Relaxed structures from a DFT study of Cl at the coincidence interface of Ir(111) with β-Si3N4(0001)

They can include metastable forms and reference structures, such as a clean host or a free molecule. Learned potentials proposed many of the starting structures, and made any amorphous part.

A periodic cell (ClIr124N96Si72), relaxed in r2SCAN with the first 67 atoms held:
293
Lattice="13.5935 0 0 -6.7967 11.7723 0 -0.6622 -0.2067 22.9038" pbc="T T T"
Ir -0.175 1.789 1.442
Ir 5.171 1.795 1.435
Ir 10.735 1.868 1.389
Ir 0.954 4.197 1.37
Ir -2.969 6.338 1.383
Ir -3.002 11.196 1.44
Ir -0.253 11.193 1.434
Ir 9.219 4.051 1.47
Ir 7.773 6.46 1.53
Ir -0.32 6.565 1.455
Ir 2.485 6.605 1.521
Ir 5.256 11.116 1.526
Ir -1.621 4.132 1.635
Ir 3.691 4.161 1.587
Ir 6.486 4.155 1.584
Ir -4.312 8.729 1.578
Ir 1.13 8.877 1.57
Ir 3.842 8.855 1.643
Ir -5.702 11.151 1.582
Ir 2.544 11.29 1.57
Ir 2.469 1.737 1.694
Ir 7.839 1.787 1.68
Ir 5.148 6.513 1.658
Ir 6.515 8.815 1.656
Ir -1.596 8.893 1.679
Si 2.797 -0.15 20.997
N 4.523 0.003 20.964
N 11.264 1.145 21
N 2.027 1.412 20.97
N 6.979 1.462 20.963
Si 5.244 1.575 20.997
N 0.154 5.288 21.009
N 8.917 5.367 21.014
N -2.249 8.92 20.965
N 1.953 9.21 21.017
N 6.962 9.413 21.047
Si -1.275 10.36 20.984
Si -1.239 2.528 21.108
Si 9.57 3.732 21.108
N 4.636 4.958 21.062
Si -1.589 5.54 21.111
Si 5.614 6.447 21.135
Si 2.742 7.613 21.112
Si 5.185 9.518 21.121
N -2.284 3.933 21.216
N 4.514 7.858 21.194
N 8.872 -0.081 22.366
Si 10.645 0.282 22.378
Si 7.887 1.444 22.43
Si 1.595 2.211 22.436
N 4.719 2.359 22.413
N 2.426 3.825 22.381
Si 4.23 4.003 22.446
Si 1.222 5.179 22.379
Si 8.481 6.345 22.387
N 6.786 6.453 22.375
N 2.162 6.594 22.355
N -4.546 8.063 22.375
Si -2.733 8.147 22.429
Si -5.604 9.538 22.435
Si 1.342 10.043 22.408
N -0.333 10.408 22.403
N 4.593 10.528 22.363
N -4.419 10.777 22.409
N -0.151 2.511 22.5
N 9.013 2.805 22.5
N -2.12 6.487 22.5
Ir 11.983 1.033 3.637
Ir 1.073 5.697 3.629
Ir 3.864 0.978 3.74
Ir 6.497 0.976 3.742
Ir 5.149 3.349 3.748
Ir 9.277 5.691 3.651
Ir 1.107 10.45 3.734
Ir -1.622 10.47 3.737
Ir 1.07 1 3.8
Ir 9.281 1.043 3.805
Ir 2.43 3.348 3.828
Ir -0.261 3.359 3.804
Ir 7.905 3.372 3.789
Ir 10.622 3.372 3.811
Ir -1.612 5.707 3.785
Ir 3.773 5.714 3.785
Ir 6.529 5.689 3.787
Ir -2.965 8.036 3.812
Ir 7.908 8.031 3.77
Ir -0.249 8.053 3.779
Ir 2.437 8.08 3.769
Ir 5.168 8.064 3.828
Ir -4.328 10.393 3.756
Ir 6.551 10.426 3.795
Ir 3.833 10.451 3.776
Ir 7.908 0.234 5.933
Ir -0.281 0.214 6.013
Ir 2.433 0.221 5.969
Ir 5.169 0.222 5.986
Ir 10.635 0.219 5.984
Ir -1.625 2.557 5.984
Ir 1.083 2.558 6.009
Ir 3.813 2.562 5.976
Ir 6.549 2.572 5.971
Ir 9.268 2.599 6.008
Ir -0.241 4.921 5.969
Ir 2.451 4.941 5.972
Ir 5.154 4.909 5.97
Ir 7.889 4.949 5.989
Ir -2.985 4.95 5.993
Ir -4.357 7.275 5.96
Ir -1.604 7.272 5.974
Ir 1.127 7.288 5.988
Ir 3.798 7.287 6.013
Ir 6.529 7.274 6.017
Ir -5.702 9.635 5.978
Ir -2.991 9.635 5.95
Ir -0.265 9.634 5.969
Ir 5.186 9.638 6.022
Ir 2.464 9.654 5.958
Ir -0.251 6.507 8.133
Ir 1.083 8.863 8.139
Ir -2.985 11.189 8.119
Ir 2.482 11.215 8.147
Ir -0.185 11.252 8.137
Ir 2.476 1.76 8.228
Ir 5.193 1.791 8.176
Ir 7.918 1.809 8.183
Ir 10.654 1.808 8.214
Ir 1.098 4.144 8.187
Ir 3.8 4.144 8.171
Ir 6.542 4.141 8.181
Ir -1.6 4.179 8.169
Ir 9.27 4.176 8.223
Ir 5.152 6.468 8.184
Ir -3.026 6.568 8.225
Ir -4.352 8.844 8.226
Ir -1.622 8.824 8.162
Ir 3.786 8.841 8.197
Ir 6.515 8.85 8.225
Ir -5.715 11.226 8.216
Ir -0.27 1.774 8.268
Ir 7.908 6.526 8.26
Ir 5.171 11.175 8.317
Ir 2.393 6.5 8.352
Ir -1.478 10.432 10.154
Ir 9.304 1.035 10.327
Ir 2.461 3.336 10.327
Ir -1.64 5.884 10.287
Ir 5.072 7.99 10.331
Ir -4.339 10.473 10.332
Ir 1.172 10.453 10.329
Ir 3.942 0.902 10.398
Ir 6.716 0.997 10.437
Ir -0.226 3.25 10.446
Ir 5.215 3.293 10.409
Ir 7.957 3.372 10.42
Ir 10.703 3.454 10.397
Ir 6.532 5.687 10.388
Ir 11.911 0.932 10.477
Ir 1.173 1.048 10.499
Ir 3.826 5.548 10.477
Ir 9.221 5.821 10.509
Ir 7.85 8.117 10.491
Ir -2.975 8.232 10.547
Ir 6.574 10.425 10.499
Ir 1.022 5.53 10.649
Ir 2.321 8.049 10.631
Ir 3.8 10.362 10.66
Cl 0.049 7.623 11.289
N 2.16 9.707 11.94
Si 5.173 1.81 12.414
Si 9.338 3.739 12.448
N 7.01 9.3 12.361
Si 5.244 9.508 12.442
Si -1.439 10.359 12.42
N 4.323 0.176 12.483
N 11.559 1.063 12.504
N 1.696 1.217 12.502
N 6.805 1.316 12.506
Si -1.187 2.541 12.51
N -2.436 3.813 12.497
Si -1.611 5.433 12.52
N 9 5.407 12.53
Si 5.786 6.293 12.476
Si 3.221 6.874 12.485
N 4.776 7.805 12.465
N -2.377 8.891 12.46
Si -4.206 11.533 12.455
N 0.105 5.142 12.55
N 4.261 5.383 12.653
Si 1.535 10.216 13.635
N 9.064 0.038 13.694
N -0.256 10.303 13.735
Si 10.849 0.193 13.785
Si 7.944 1.406 13.782
Si 1.461 2.265 13.828
N 2.215 3.872 13.788
N -4.574 7.847 13.833
Si -2.824 7.997 13.831
Si -5.59 9.27 13.816
N 4.716 2.614 13.88
N 8.925 2.863 13.882
Si 3.919 4.163 13.89
Si 1.148 5.271 13.875
Si 8.385 6.234 13.879
N -2.085 6.387 13.9
N 2.201 6.719 13.876
N 4.748 10.339 13.88
N -4.573 10.669 13.911
N -0.244 2.563 13.96
N 6.633 6.307 13.954
N 1.996 9.297 15.127
N 4.515 -0.002 15.21
Si 2.713 7.668 15.245
N 4.495 7.83 15.239
Si -1.235 10.312 15.227
N 11.31 1.032 15.276
N 2.002 1.423 15.284
N 6.986 1.426 15.27
Si 5.229 1.64 15.266
Si -1.267 2.483 15.337
Si 9.513 3.725 15.304
N -2.315 3.909 15.293
N 4.486 4.985 15.335
N 0.181 5.362 15.332
N 8.832 5.351 15.33
Si -1.585 5.531 15.334
Si 5.552 6.395 15.332
N -2.269 8.867 15.269
N 6.99 9.269 15.274
Si 5.232 9.453 15.298
Si -4.056 11.581 15.29
Si 1.527 10.144 16.63
N 9.039 -0.009 16.67
Si 10.803 0.175 16.704
Si 7.991 1.426 16.696
Si 1.516 2.304 16.715
N 4.746 2.497 16.718
N 9.022 2.873 16.748
N 2.237 3.932 16.732
Si 1.196 5.375 16.738
Si 8.32 6.223 16.743
N 2.211 6.838 16.714
N -4.555 7.845 16.73
Si -2.788 8.031 16.712
Si -5.603 9.276 16.717
N -0.24 10.302 16.663
N 4.738 10.326 16.732
N -4.569 10.725 16.724
N -0.256 2.469 16.763
Si 4.003 4.112 16.755
N -2.061 6.41 16.762
N 6.547 6.397 16.765
N 4.514 -0.002 18.114
N 11.317 1.034 18.148
N 7.007 1.448 18.141
Si 5.234 1.621 18.145
N -2.268 8.884 18.14
N 2.009 9.284 18.103
Si -1.234 10.334 18.115
Si -4.052 11.585 18.148
N 2.005 1.437 18.151
Si -1.248 2.483 18.198
Si 9.538 3.737 18.189
N -2.289 3.922 18.216
N 4.525 4.971 18.19
N 0.203 5.388 18.175
N 8.798 5.351 18.177
Si -1.566 5.545 18.201
Si 5.556 6.421 18.207
Si 2.743 7.667 18.163
N 4.508 7.85 18.193
N 6.994 9.307 18.165
Si 5.223 9.472 18.186
N 9.049 -0.005 19.613
Si 10.813 0.19 19.587
Si 8.011 1.442 19.572
Si 1.518 2.315 19.582
N -0.254 2.477 19.639
N 4.746 2.492 19.581
N 9.039 2.892 19.637
N 2.252 3.94 19.646
Si 4.034 4.115 19.626
Si 1.201 5.376 19.6
Si 8.319 6.227 19.604
N -2.049 6.412 19.64
N 6.559 6.428 19.634
N 2.248 6.806 19.605
N -4.56 7.856 19.637
Si -2.786 8.031 19.578
Si -5.607 9.308 19.607
Si 1.521 10.137 19.562
N -0.239 10.326 19.552
N 4.725 10.341 19.616
N -4.555 10.732 19.583

A periodic cell (ClIr124N96Si72), relaxed in r2SCAN with the first 67 atoms held:
293
Lattice="13.5935 0 0 -6.7967 11.7723 0 -0.6622 -0.2067 22.9038" pbc="T T T"
Ir -0.175 1.789 1.442
Ir 5.171 1.795 1.435
Ir 10.735 1.868 1.389
Ir 0.954 4.197 1.37
Ir -2.969 6.338 1.383
Ir -3.002 11.196 1.44
Ir -0.253 11.193 1.434
Ir 9.219 4.051 1.47
Ir 7.773 6.46 1.53
Ir -0.32 6.565 1.455
Ir 2.485 6.605 1.521
Ir 5.256 11.116 1.526
Ir -1.621 4.132 1.635
Ir 3.691 4.161 1.587
Ir 6.486 4.155 1.584
Ir -4.312 8.729 1.578
Ir 1.13 8.877 1.57
Ir 3.842 8.855 1.643
Ir -5.702 11.151 1.582
Ir 2.544 11.29 1.57
Ir 2.469 1.737 1.694
Ir 7.839 1.787 1.68
Ir 5.148 6.513 1.658
Ir 6.515 8.815 1.656
Ir -1.596 8.893 1.679
Si 2.797 -0.15 20.997
N 4.523 0.003 20.964
N 11.264 1.145 21
N 2.027 1.412 20.97
N 6.979 1.462 20.963
Si 5.244 1.575 20.997
N 0.154 5.288 21.009
N 8.917 5.367 21.014
N -2.249 8.92 20.965
N 1.953 9.21 21.017
N 6.962 9.413 21.047
Si -1.275 10.36 20.984
Si -1.239 2.528 21.108
Si 9.57 3.732 21.108
N 4.636 4.958 21.062
Si -1.589 5.54 21.111
Si 5.614 6.447 21.135
Si 2.742 7.613 21.112
Si 5.185 9.518 21.121
N -2.284 3.933 21.216
N 4.514 7.858 21.194
N 8.872 -0.081 22.366
Si 10.645 0.282 22.378
Si 7.887 1.444 22.43
Si 1.595 2.211 22.436
N 4.719 2.359 22.413
N 2.426 3.825 22.381
Si 4.23 4.003 22.446
Si 1.222 5.179 22.379
Si 8.481 6.345 22.387
N 6.786 6.453 22.375
N 2.162 6.594 22.355
N -4.546 8.063 22.375
Si -2.733 8.147 22.429
Si -5.604 9.538 22.435
Si 1.342 10.043 22.408
N -0.333 10.408 22.403
N 4.593 10.528 22.363
N -4.419 10.777 22.409
N -0.151 2.511 22.5
N 9.013 2.805 22.5
N -2.12 6.487 22.5
Ir 11.984 1.03 3.637
Ir 1.079 5.696 3.638
Ir 3.866 0.976 3.74
Ir 6.502 0.978 3.744
Ir 9.274 5.688 3.661
Ir -4.329 10.397 3.742
Ir 1.113 10.449 3.735
Ir -1.621 10.477 3.747
Ir 1.076 0.995 3.801
Ir 9.283 1.038 3.807
Ir -0.252 3.347 3.789
Ir 2.436 3.343 3.832
Ir 5.151 3.347 3.756
Ir 7.905 3.368 3.789
Ir 10.626 3.366 3.807
Ir -1.608 5.704 3.777
Ir 3.782 5.712 3.783
Ir 6.532 5.688 3.787
Ir -2.968 8.038 3.809
Ir 7.908 8.033 3.769
Ir -0.246 8.052 3.769
Ir 2.441 8.08 3.768
Ir 5.173 8.064 3.828
Ir 6.555 10.425 3.803
Ir 3.845 10.458 3.763
Ir 7.908 0.228 5.932
Ir -0.262 9.633 5.946
Ir -0.273 0.211 6.015
Ir 2.442 0.222 5.978
Ir 5.17 0.224 5.989
Ir 10.638 0.209 5.982
Ir -1.617 2.553 5.976
Ir 1.095 2.562 6.018
Ir 3.823 2.563 5.995
Ir 6.547 2.571 5.988
Ir 9.268 2.592 6.009
Ir -2.976 4.941 5.969
Ir -0.239 4.922 5.968
Ir 2.46 4.931 5.969
Ir 5.16 4.906 5.977
Ir 7.891 4.943 6.003
Ir -4.363 7.272 5.958
Ir -1.604 7.267 5.958
Ir 1.124 7.281 5.967
Ir 3.804 7.28 6.013
Ir 6.529 7.269 6.024
Ir -5.692 9.632 5.981
Ir -2.99 9.625 5.951
Ir 2.46 9.642 5.964
Ir 5.188 9.637 6.021
Ir -0.246 6.499 8.134
Ir -1.625 8.842 8.123
Ir 1.093 8.846 8.134
Ir -2.98 11.19 8.13
Ir 2.483 11.208 8.139
Ir -0.19 11.251 8.136
Ir 5.199 1.796 8.22
Ir 7.907 1.794 8.19
Ir 10.664 1.797 8.214
Ir 3.827 4.135 8.205
Ir 6.534 4.127 8.19
Ir -1.592 4.159 8.153
Ir 1.101 4.155 8.191
Ir 9.283 4.158 8.214
Ir -3.048 6.534 8.189
Ir 5.149 6.456 8.202
Ir -4.346 8.832 8.223
Ir 3.796 8.846 8.188
Ir 6.522 8.855 8.225
Ir -5.703 11.229 8.222
Ir -0.255 1.764 8.258
Ir 2.51 1.767 8.259
Ir 2.415 6.497 8.316
Ir 7.891 6.518 8.281
Ir 5.181 11.175 8.326
Ir -1.668 5.846 10.246
Ir -1.5 10.439 10.172
Ir 9.308 0.99 10.319
Ir 2.462 3.364 10.327
Ir -0.288 8.048 10.289
Ir 5.079 8.013 10.338
Ir -4.337 10.463 10.344
Ir 6.722 0.95 10.429
Ir -0.206 3.271 10.42
Ir 8.049 3.321 10.369
Ir 10.737 3.428 10.405
Ir 3.764 5.611 10.418
Ir 6.514 5.733 10.406
Ir 1.155 10.396 10.355
Ir 11.912 0.939 10.486
Ir 3.951 1.027 10.463
Ir 1.201 1.072 10.514
Ir 9.238 5.81 10.493
Ir 7.871 8.136 10.475
Ir -2.934 8.208 10.545
Ir 6.579 10.43 10.51
Ir 0.975 5.642 10.588
Ir 2.304 8.021 10.642
Ir 3.794 10.365 10.665
Cl 6.448 3.899 11.892
N 2.169 9.661 11.961
N 6.981 9.314 12.387
Si -1.43 10.281 12.433
N 4.292 0.028 12.549
N 11.573 1.09 12.514
N 1.711 1.199 12.519
N 6.752 1.26 12.506
Si 5.081 1.601 12.474
Si -1.157 2.564 12.495
Si 9.427 3.755 12.453
N -2.37 3.861 12.504
N 0.15 5.418 12.52
N 9.005 5.403 12.52
Si -1.57 5.521 12.496
Si 5.729 6.418 12.488
Si 3.177 6.897 12.494
N 4.712 7.865 12.486
N -2.333 8.816 12.473
Si 5.223 9.553 12.452
Si -4.247 11.479 12.468
N 4.24 5.417 12.618
Si 1.542 10.205 13.641
N 9.056 0.04 13.68
N -0.25 10.278 13.745
Si 10.845 0.218 13.787
Si 7.93 1.401 13.765
Si 1.471 2.276 13.827
N 2.198 3.897 13.754
N -4.585 7.846 13.834
Si -5.615 9.258 13.833
N 4.648 2.568 13.854
N 8.941 2.854 13.854
Si 3.907 4.173 13.857
Si 1.147 5.322 13.875
Si 8.376 6.233 13.86
N -2.102 6.387 13.912
N 6.62 6.366 13.938
N 2.218 6.736 13.912
Si -2.836 7.982 13.853
N 4.738 10.366 13.899
N -4.6 10.65 13.937
N -0.231 2.6 13.956
N 2.004 9.307 15.142
N 4.511 -0.007 15.224
Si -1.237 10.306 15.235
N 11.308 1.048 15.279
N 2 1.427 15.285
N 6.977 1.443 15.258
Si 5.212 1.639 15.268
Si -1.266 2.497 15.332
Si 9.504 3.723 15.293
N -2.324 3.912 15.295
N 4.499 4.973 15.31
N 8.807 5.345 15.315
N 0.175 5.371 15.329
Si -1.594 5.53 15.333
Si 5.55 6.405 15.327
Si 2.721 7.682 15.268
N 4.495 7.841 15.255
N -2.279 8.869 15.278
N 6.976 9.266 15.291
Si 5.224 9.466 15.309
Si -4.066 11.577 15.297
Si 1.527 10.152 16.637
N 9.034 0 16.666
Si 10.8 0.187 16.705
Si 7.984 1.433 16.689
Si 1.513 2.308 16.715
N 4.74 2.5 16.715
N 9.015 2.876 16.741
N 2.236 3.937 16.719
Si 4.002 4.116 16.742
Si 1.192 5.379 16.735
Si 8.313 6.22 16.735
N 2.211 6.84 16.724
N -4.561 7.844 16.731
Si -2.795 8.031 16.72
Si -5.61 9.276 16.724
N -0.24 10.305 16.668
N 4.733 10.336 16.742
N -4.577 10.726 16.732
N -0.257 2.477 16.761
N -2.068 6.409 16.764
N 6.541 6.395 16.76
N 4.511 0 18.116
N 7.003 1.452 18.136
Si 5.231 1.623 18.144
N -2.27 8.886 18.144
N 2.009 9.289 18.107
Si -1.236 10.336 18.119
N 11.314 1.04 18.15
N 2.003 1.441 18.151
Si -1.249 2.487 18.197
Si 9.535 3.738 18.185
N -2.292 3.923 18.215
N 4.523 4.973 18.182
N 0.2 5.389 18.174
N 8.794 5.351 18.172
Si -1.569 5.546 18.202
Si 5.553 6.423 18.205
Si 2.741 7.67 18.17
N 4.506 7.853 18.197
N 6.99 9.307 18.172
Si 5.22 9.476 18.191
Si -4.055 11.588 18.152
N 9.047 -0.002 19.611
Si 10.812 0.193 19.587
Si 8.009 1.444 19.569
Si 1.517 2.317 19.583
N -0.255 2.479 19.638
N 4.745 2.494 19.58
N 9.037 2.894 19.634
N 2.252 3.942 19.642
Si 4.034 4.117 19.623
Si 1.199 5.377 19.599
Si 8.318 6.226 19.602
N -2.05 6.412 19.641
N 6.557 6.426 19.632
N 2.246 6.806 19.608
N -4.561 7.855 19.637
Si -2.787 8.031 19.58
Si -5.608 9.308 19.609
Si 1.52 10.139 19.565
N -0.239 10.328 19.553
N 4.723 10.344 19.619
N -4.556 10.733 19.584

A periodic cell (ClIr124N96Si72), relaxed in r2SCAN with the first 67 atoms held:
293
Lattice="13.5935 0 0 -6.7967 11.7723 0 -0.6622 -0.2067 22.9038" pbc="T T T"
Ir -0.175 1.789 1.442
Ir 5.171 1.795 1.435
Ir 10.735 1.868 1.389
Ir 0.954 4.197 1.37
Ir -2.969 6.338 1.383
Ir -3.002 11.196 1.44
Ir -0.253 11.193 1.434
Ir 9.219 4.051 1.47
Ir 7.773 6.46 1.53
Ir -0.32 6.565 1.455
Ir 2.485 6.605 1.521
Ir 5.256 11.116 1.526
Ir -1.621 4.132 1.635
Ir 3.691 4.161 1.587
Ir 6.486 4.155 1.584
Ir -4.312 8.729 1.578
Ir 1.13 8.877 1.57
Ir 3.842 8.855 1.643
Ir -5.702 11.151 1.582
Ir 2.544 11.29 1.57
Ir 2.469 1.737 1.694
Ir 7.839 1.787 1.68
Ir 5.148 6.513 1.658
Ir 6.515 8.815 1.656
Ir -1.596 8.893 1.679
Si 2.797 -0.15 20.997
N 4.523 0.003 20.964
N 11.264 1.145 21
N 2.027 1.412 20.97
N 6.979 1.462 20.963
Si 5.244 1.575 20.997
N 0.154 5.288 21.009
N 8.917 5.367 21.014
N -2.249 8.92 20.965
N 1.953 9.21 21.017
N 6.962 9.413 21.047
Si -1.275 10.36 20.984
Si -1.239 2.528 21.108
Si 9.57 3.732 21.108
N 4.636 4.958 21.062
Si -1.589 5.54 21.111
Si 5.614 6.447 21.135
Si 2.742 7.613 21.112
Si 5.185 9.518 21.121
N -2.284 3.933 21.216
N 4.514 7.858 21.194
N 8.872 -0.081 22.366
Si 10.645 0.282 22.378
Si 7.887 1.444 22.43
Si 1.595 2.211 22.436
N 4.719 2.359 22.413
N 2.426 3.825 22.381
Si 4.23 4.003 22.446
Si 1.222 5.179 22.379
Si 8.481 6.345 22.387
N 6.786 6.453 22.375
N 2.162 6.594 22.355
N -4.546 8.063 22.375
Si -2.733 8.147 22.429
Si -5.604 9.538 22.435
Si 1.342 10.043 22.408
N -0.333 10.408 22.403
N 4.593 10.528 22.363
N -4.419 10.777 22.409
N -0.151 2.511 22.5
N 9.013 2.805 22.5
N -2.12 6.487 22.5
Ir 11.985 1.025 3.635
Ir 1.073 5.686 3.634
Ir 9.277 5.681 3.639
Ir 3.863 0.967 3.739
Ir 6.496 0.965 3.738
Ir 5.145 3.338 3.745
Ir -4.332 10.388 3.74
Ir 1.11 10.444 3.729
Ir -1.632 10.456 3.745
Ir 1.075 0.984 3.801
Ir 9.285 1.03 3.804
Ir -0.256 3.338 3.787
Ir 2.43 3.337 3.833
Ir 7.91 3.369 3.792
Ir 10.627 3.361 3.81
Ir -1.613 5.692 3.786
Ir 3.776 5.707 3.782
Ir 6.525 5.674 3.776
Ir -2.967 8.025 3.8
Ir -0.249 8.04 3.769
Ir 7.904 8.026 3.769
Ir 2.438 8.071 3.766
Ir 5.172 8.057 3.824
Ir 3.849 10.446 3.771
Ir 6.558 10.415 3.803
Ir 7.911 0.22 5.931
Ir -4.362 7.255 5.945
Ir -2.975 9.622 5.944
Ir -0.25 9.629 5.938
Ir -0.272 0.192 6.019
Ir 2.441 0.202 5.981
Ir 5.175 0.214 5.983
Ir 10.636 0.196 5.986
Ir -1.62 2.534 5.975
Ir 1.083 2.544 6.01
Ir 3.813 2.548 5.981
Ir 6.545 2.549 5.958
Ir 9.268 2.571 5.998
Ir -2.989 4.927 5.982
Ir -0.241 4.905 5.969
Ir 2.454 4.925 5.971
Ir 5.152 4.894 5.97
Ir 7.888 4.923 5.972
Ir -1.611 7.251 5.96
Ir 1.127 7.269 5.97
Ir 3.803 7.274 6.01
Ir 6.525 7.257 6.013
Ir -5.694 9.613 5.989
Ir 2.46 9.632 5.962
Ir 5.182 9.626 6.011
Ir -0.243 6.476 8.123
Ir -1.611 8.813 8.122
Ir 1.106 8.834 8.13
Ir -2.965 11.163 8.125
Ir -0.182 11.242 8.138
Ir 2.49 11.192 8.147
Ir 2.472 1.739 8.228
Ir 5.194 1.772 8.169
Ir 7.918 1.785 8.184
Ir 10.65 1.778 8.216
Ir -1.607 4.135 8.154
Ir 1.096 4.134 8.2
Ir 3.797 4.127 8.18
Ir 6.546 4.111 8.159
Ir 9.266 4.14 8.216
Ir -3.06 6.527 8.194
Ir 5.17 6.47 8.202
Ir 7.889 6.478 8.188
Ir -4.332 8.835 8.152
Ir 3.806 8.826 8.195
Ir -0.271 1.74 8.261
Ir 2.424 6.476 8.341
Ir 6.545 8.828 8.265
Ir 5.181 11.147 8.335
Ir -5.715 11.181 8.251
Ir -1.659 5.804 10.238
Ir -1.453 10.417 10.184
Ir 9.299 0.983 10.325
Ir 2.449 3.321 10.336
Ir -0.243 8.007 10.267
Ir 5.069 7.97 10.339
Ir 1.184 10.38 10.344
Ir -4.302 10.462 10.346
Ir 3.932 0.901 10.383
Ir 6.724 0.965 10.447
Ir -0.242 3.259 10.416
Ir 5.207 3.262 10.402
Ir 7.939 3.351 10.408
Ir 10.68 3.401 10.424
Ir 6.471 5.628 10.361
Ir 11.911 0.92 10.49
Ir 1.169 1.039 10.492
Ir 3.804 5.541 10.476
Ir 9.158 5.722 10.487
Ir 6.633 10.302 10.506
Ir 0.963 5.615 10.573
Ir -2.785 8.249 10.593
Ir 2.326 7.988 10.671
Ir 3.815 10.338 10.668
Cl 8.547 7.889 11.069
N 2.17 9.663 11.97
Si 5.163 1.857 12.415
N 4.318 0.229 12.487
N 11.579 1.08 12.525
N 1.689 1.25 12.496
N 6.799 1.361 12.5
Si -1.181 2.573 12.504
Si 9.378 3.757 12.468
N -2.399 3.871 12.512
N 0.141 5.441 12.522
N 8.964 5.401 12.539
Si -1.585 5.538 12.5
Si 5.786 6.331 12.453
Si 3.234 6.917 12.525
N 4.786 7.855 12.476
N -2.35 8.953 12.527
Si 5.169 9.588 12.51
N 6.874 9.665 12.504
Si -1.439 10.424 12.457
Si -4.21 11.564 12.468
N 4.251 5.423 12.644
N 9.045 0.073 13.683
Si 1.542 10.236 13.653
Si 10.822 0.24 13.808
Si 7.935 1.437 13.781
Si 1.458 2.31 13.822
N 2.196 3.927 13.766
Si -5.649 9.36 13.832
N -0.248 10.356 13.757
N 4.705 2.658 13.882
N 8.943 2.877 13.887
Si 3.906 4.208 13.888
Si 1.148 5.352 13.873
N 6.622 6.344 13.945
Si 8.375 6.272 13.886
N -2.119 6.436 13.903
N 2.233 6.758 13.915
N -4.609 7.908 13.883
Si -2.854 8.054 13.871
N -4.554 10.706 13.928
N -0.243 2.628 13.957
N 4.61 10.364 13.951
N 4.518 0.037 15.218
N 1.98 9.322 15.151
Si -1.234 10.35 15.246
N 11.304 1.077 15.291
N 2.001 1.463 15.279
N 6.98 1.468 15.268
Si 5.223 1.68 15.267
Si -1.27 2.527 15.338
Si 9.51 3.756 15.309
N -2.321 3.948 15.298
N 4.48 5.019 15.336
N 0.171 5.408 15.325
N 8.823 5.38 15.331
Si -1.599 5.572 15.327
Si 5.549 6.43 15.332
Si 2.718 7.705 15.275
N 4.494 7.865 15.264
N -2.274 8.91 15.3
N 6.961 9.328 15.301
Si 5.201 9.495 15.329
Si -4.053 11.618 15.298
Si 1.522 10.171 16.644
N 9.033 0.02 16.671
Si 10.797 0.208 16.715
Si 7.985 1.454 16.694
Si 1.512 2.333 16.715
N 4.741 2.527 16.722
N 9.017 2.898 16.749
N 2.232 3.961 16.727
Si 1.187 5.402 16.734
Si 8.316 6.249 16.748
N 2.207 6.861 16.728
N -4.563 7.874 16.748
Si -2.797 8.06 16.73
Si -5.613 9.307 16.725
N -0.242 10.335 16.68
N -4.573 10.754 16.727
N -0.259 2.499 16.765
Si 3.998 4.142 16.754
N -2.07 6.437 16.767
N 6.543 6.42 16.766
N 4.721 10.357 16.765
N 4.511 0.017 18.119
N 2.003 1.457 18.149
N 7.003 1.468 18.14
Si 5.23 1.64 18.145
N 2.006 9.302 18.111
Si -1.238 10.354 18.127
N 11.313 1.057 18.159
Si -1.25 2.503 18.201
Si 9.535 3.754 18.191
N -2.292 3.939 18.218
N 4.522 4.989 18.194
N 0.198 5.404 18.173
N 8.796 5.367 18.177
Si -1.571 5.562 18.2
Si 5.553 6.439 18.209
Si 2.74 7.684 18.174
N 4.505 7.867 18.203
N -2.27 8.904 18.157
N 6.989 9.326 18.175
Si 5.219 9.49 18.199
Si -4.055 11.605 18.151
N 9.047 0.005 19.613
Si 10.811 0.199 19.589
Si 8.009 1.451 19.57
Si 1.518 2.324 19.585
N -0.254 2.487 19.641
N 4.743 2.501 19.585
N 9.037 2.901 19.635
N 2.251 3.949 19.646
Si 4.033 4.123 19.625
Si 1.198 5.383 19.598
Si 8.317 6.235 19.608
N -2.051 6.419 19.644
N 6.558 6.435 19.636
N 2.245 6.812 19.608
N -4.562 7.863 19.644
Si -2.789 8.037 19.582
Si -5.608 9.316 19.609
Si 1.52 10.147 19.569
N -0.239 10.338 19.559
N 4.721 10.351 19.628
N -4.556 10.742 19.582
